Relaxed surfaces of Cu6AgGa6 (Immm)

Miller indices refer to the conventional cell with roughly a = 5.2 Å, b = 8.4 Å, c = 8.8 Å. A slab's termination, or an adsorbate's site, needn't be the most stable one. Unless it was free, the lattice is the bulk crystal's, which may come from another functional.

A (010) slab (3 Ag, 18 Cu and 18 Ga atoms), relaxed in r2SCAN with the first 13 atoms held:
39
Lattice="5.0206 0 0 0 8.8238 0 0 0 25.5055" pbc="T T F"
Ga 0 1.418 11.321
Ga 2.51 2.905 11.321
Ag 0 4.412 11.321
Ga 2.51 5.919 11.321
Ga 0 7.405 11.321
Ga 2.51 0 12.58
Cu 0 0 13.406
Cu 1.255 2.206 13.382
Cu 3.765 2.206 13.382
Cu 2.51 4.412 13.358
Cu 1.255 6.618 13.382
Cu 3.765 6.618 13.382
Ga 0 4.412 14.184
Ga 0 1.648 7.003
Ga 2.51 3.048 6.976
Ga 2.51 5.776 6.976
Ga 0 7.175 7.003
Ag 2.51 0 7.553
Ga 0 4.412 8.554
Cu 0 0 9.119
Cu 1.257 2.225 9.226
Cu 3.764 2.225 9.226
Cu 1.257 6.599 9.226
Cu 3.764 6.599 9.226
Cu 2.51 4.412 9.29
Ga 2.51 0 10.111
Ag 2.51 0 15.181
Ga 0 1.529 15.493
Ga 2.51 3 15.495
Ga 2.51 5.823 15.495
Ga 0 7.295 15.493
Cu 0 0 17.53
Cu 1.269 2.18 17.547
Cu 3.752 2.18 17.547
Cu 2.51 4.412 17.54
Cu 1.269 6.644 17.547
Cu 3.752 6.644 17.547
Ga 0 4.412 17.759
Ga 2.51 0 18.049

A (001) slab (3 Ag, 18 Cu and 18 Ga atoms), relaxed in r2SCAN with the first 13 atoms held:
39
Lattice="5.0206 0 0 0 8.2426 0 0 0 26.2173" pbc="T T F"
Ga 0 1.258 11.612
Cu 2.51 2.085 11.612
Ag 0 4.121 11.612
Cu 2.51 6.158 11.612
Ga 0 6.984 11.612
Ga 2.51 0 13.03
Ga 2.51 4.121 13.119
Cu 1.255 2.061 13.818
Cu 3.765 2.061 13.818
Cu 1.255 6.182 13.818
Cu 3.765 6.182 13.818
Ga 0 0 14.517
Ga 0 4.121 14.605
Ga 2.51 2.801 7.175
Ga 2.51 5.442 7.175
Cu 0 1.897 7.299
Cu 0 6.346 7.299
Ag 2.51 0 7.439
Ga 0 4.121 8.362
Ga 0 0 8.798
Cu 1.243 2.102 9.463
Cu 3.778 2.102 9.463
Cu 1.243 6.14 9.463
Cu 3.778 6.14 9.463
Ga 2.51 4.121 10.026
Ga 2.51 0 10.228
Ag 2.51 0 15.852
Ga 2.51 2.832 15.947
Ga 2.51 5.41 15.947
Cu 0 2.026 16.007
Cu 0 6.217 16.007
Ga 0 4.121 17.62
Ga 0 0 17.82
Cu 1.288 2.036 18.14
Cu 3.733 2.036 18.14
Cu 1.288 6.206 18.14
Cu 3.733 6.206 18.14
Ga 2.51 4.121 18.558
Ga 2.51 0 18.771

A (101) slab (3 Ag, 18 Cu and 18 Ga atoms), relaxed in r2SCAN with the first 13 atoms held:
39
Lattice="6.5385 0 0 -1.343 6.3991 0 0 0 26.0546" pbc="T T F"
Ga 3.594 2.391 11.564
Ga -0.287 5.542 11.608
Cu 1.342 1.565 12.309
Cu -0.644 3.146 12.309
Cu 3.939 4.765 12.309
Cu 1.984 6.383 12.309
Ga 1.627 3.987 13.01
Ga 5.628 0.739 13.054
Ga 1.843 0.125 14.491
Cu 0.378 2.348 14.491
Ag 3.647 2.348 14.491
Ga 5.452 4.57 14.491
Cu 2.976 5.547 14.491
Ga 5.606 0.757 7.406
Ga 1.668 3.954 7.654
Cu 1.314 1.564 8.011
Cu -0.599 3.125 8.015
Cu 3.934 4.792 8.011
Cu 2.014 6.344 8.015
Ga 3.664 2.334 8.342
Ga -0.338 5.583 8.384
Cu 2.341 0.758 10.131
Cu 4.935 3.953 10.131
Ga 0.859 2.951 10.189
Ga 2.484 4.952 10.189
Ag 5.561 0.794 10.305
Ga 1.654 3.966 15.819
Ga 5.657 0.716 16.062
Cu 1.454 1.573 16.6
Cu 3.954 4.653 16.6
Cu -0.526 3.203 16.703
Cu 1.952 6.256 16.703
Ga 3.865 2.171 17.512
Ga -0.405 5.638 17.643
Ag 1.836 3.818 18.515
Cu 2.329 0.853 18.812
Cu 4.839 3.945 18.812
Ga -0.077 1.79 18.913
Ga 3.428 6.106 18.913

A (010) slab (6 Ag, 36 Cu and 36 Ga atoms), relaxed in r2SCAN with the first 36 atoms held:
78
Lattice="5.0206 0 0 0 17.6476 0 0 0 26.7639" pbc="T T F"
Ga 0 1.418 11.321
Ga 2.51 2.905 11.321
Ag 0 4.412 11.321
Ga 2.51 5.919 11.321
Ga 0 7.405 11.321
Ga 0 10.242 11.321
Ga 2.51 11.729 11.321
Ag 0 13.236 11.321
Ga 2.51 14.743 11.321
Ga 0 16.229 11.321
Ga 2.51 0 12.58
Ga 2.51 8.824 12.58
Cu 0 0 13.406
Cu 1.255 2.206 13.382
Cu 3.765 2.206 13.382
Cu 2.51 4.412 13.358
Cu 1.255 6.618 13.382
Cu 3.765 6.618 13.382
Cu 0 8.824 13.406
Cu 1.255 11.03 13.382
Cu 3.765 11.03 13.382
Cu 2.51 13.236 13.358
Cu 1.255 15.442 13.382
Cu 3.765 15.442 13.382
Ga 0 4.412 14.184
Ga 0 13.236 14.184
Ag 2.51 0 15.443
Ga 0 1.507 15.443
Ga 2.51 2.993 15.443
Ga 2.51 5.83 15.443
Ga 0 7.317 15.443
Ag 2.51 8.824 15.443
Ga 0 10.331 15.443
Ga 2.51 11.817 15.443
Ga 2.51 14.654 15.443
Ga 0 16.14 15.443
Ga 0 1.55 7.069
Ga 2.51 2.809 7.076
Ga 2.51 14.864 7.09
Ga 0 16.096 7.055
Ag 2.51 0.012 7.554
Ga 0 4.501 8.553
Ga 0 13.154 8.553
Ga 2.51 8.828 8.993
Cu 2.51 4.447 9.072
Cu 2.51 13.209 9.085
Cu 0 0.001 9.183
Cu 1.241 2.251 9.285
Cu 3.779 2.251 9.285
Cu 1.246 6.614 9.264
Cu 3.774 6.614 9.264
Cu 0 8.829 9.281
Cu 1.247 11.042 9.26
Cu 3.774 11.042 9.26
Cu 1.242 15.406 9.283
Cu 3.779 15.406 9.283
Ga 2.51 0.004 10.103
Ga 0 4.408 16.661
Cu 1.269 2.161 17.479
Cu 3.752 2.161 17.479
Cu 1.269 6.654 17.481
Cu 3.752 6.654 17.481
Cu 1.264 11.018 17.504
Cu 3.757 11.018 17.504
Cu 2.51 13.231 17.483
Cu 1.264 15.445 17.5
Cu 3.757 15.445 17.5
Cu 2.51 4.41 17.581
Cu 0 8.851 17.679
Cu 0 17.612 17.692
Ga 0 13.232 17.771
Ga 2.51 8.906 18.211
Ga 2.51 17.559 18.211
Ag 0 4.4 19.21
Ga 0 1.603 19.688
Ga 2.51 2.862 19.695
Ga 2.51 5.963 19.709
Ga 0 7.195 19.674
